Relaxed crystal structures

V2Os6C (P-3m1), relaxed in r2SCAN:
{"group": "P-3m1", "cell": {"a": 2.768, "c": 17.37}, "sites": [["C", "1a", 0, 0, 0], ["V", "2d", "1/3", "2/3", 0.0674], ["Os", "2d", "1/3", "2/3", 0.8087], ["Os", "2d", "1/3", "2/3", 0.3147], ["Os", "2d", "1/3", "2/3", 0.5621]]}

Cr2Os6C (P-3m1), relaxed in r2SCAN:
{"group": "P-3m1", "cell": {"a": 2.751, "c": 17.29}, "sites": [["C", "1a", 0, 0, 0], ["Cr", "2d", "1/3", "2/3", 0.0655], ["Os", "2d", "1/3", "2/3", 0.8104], ["Os", "2d", "1/3", "2/3", 0.3132], ["Os", "2d", "1/3", "2/3", 0.5628]]}

V2Os7C (R3m), relaxed in r2SCAN:
{"group": "R3m", "cell": {"a": 2.764, "c": 58.655}, "sites": [["C", "3a", 0, 0, 0], ["Os", "3a", 0, 0, 0.0576], ["Os", "3a", 0, 0, 0.1303], ["Os", "3a", 0, 0, 0.2037], ["Os", "3a", 0, 0, 0.2769], ["V", "3a", 0, 0, 0.3533], ["Os", "3a", 0, 0, 0.4272], ["Os", "3a", 0, 0, 0.5005], ["Os", "3a", 0, 0, 0.5735], ["V", "3a", 0, 0, 0.6468]]}

V2Os7C (P63/mmc), relaxed in r2SCAN:
{"group": "P6_3/mmc", "cell": {"a": 2.764, "c": 39.06}, "sites": [["C", "2a", 0, 0, 0], ["V", "4f", "1/3", "2/3", 0.03], ["Os", "4f", "1/3", "2/3", 0.5852], ["Os", "4f", "1/3", "2/3", 0.1401], ["Os", "4f", "1/3", "2/3", 0.6949], ["Os", "2c", "1/3", "2/3", 0.25]]}

V2Os7C (P-3m1), relaxed in r2SCAN:
{"group": "P-3m1", "cell": {"a": 2.765, "c": 39.059}, "sites": [["Os", "2d", "1/3", "2/3", 0.0277], ["Os", "2d", "1/3", "2/3", 0.9176], ["Os", "2d", "1/3", "2/3", 0.1373], ["V", "2d", "1/3", "2/3", 0.8075], ["C", "2c", 0, 0, 0.2225], ["V", "2d", "1/3", "2/3", 0.2525], ["Os", "2d", "1/3", "2/3", 0.6923], ["Os", "2d", "1/3", "2/3", 0.3625], ["Os", "2d", "1/3", "2/3", 0.5826], ["Os", "2d", "1/3", "2/3", 0.4726]]}

V2Os7C (P-6m2), relaxed in r2SCAN:
{"group": "P-6m2", "cell": {"a": 2.765, "c": 39.13}, "sites": [["V", "1a", 0, 0, 0], ["C", "2i", "2/3", "1/3", 0.0328], ["V", "2h", "1/3", "2/3", 0.0616], ["Os", "2g", 0, 0, 0.1165], ["Os", "2h", "1/3", "2/3", 0.1714], ["Os", "2g", 0, 0, 0.2261], ["Os", "2h", "1/3", "2/3", 0.2811], ["Os", "2g", 0, 0, 0.3361], ["Os", "2h", "1/3", "2/3", 0.3907], ["Os", "2g", 0, 0, 0.4457], ["V", "1d", "1/3", "2/3", 0.5]]}

VOs7 (P-6m2), relaxed in r2SCAN:
{"group": "P-6m2", "cell": {"a": 2.741, "c": 17.212}, "sites": [["V", "1a", 0, 0, 0], ["Os", "2h", "1/3", "2/3", 0.1242], ["Os", "2g", 0, 0, 0.2499], ["Os", "2h", "1/3", "2/3", 0.3743], ["Os", "1b", 0, 0, 0.5]]}

MoTc2C2 (P-6m2), relaxed in r2SCAN:
{"group": "P-6m2", "cell": {"a": 2.86, "c": 15.414}, "sites": [["C", "1c", "1/3", "2/3", 0], ["Tc", "2g", 0, 0, 0.0889], ["Tc", "2h", "1/3", "2/3", 0.227], ["C", "2g", 0, 0, 0.3135], ["Mo", "2h", "1/3", "2/3", 0.4079], ["C", "1b", 0, 0, 0.5]]}

MoTc2C2 (P63/mmc), relaxed in r2SCAN:
{"group": "P6_3/mmc", "cell": {"a": 2.895, "c": 15.197}, "sites": [["Mo", "2c", "1/3", "2/3", 0.25], ["Tc", "4f", "1/3", "2/3", 0.5765], ["C", "4e", 0, 0, 0.1585]]}
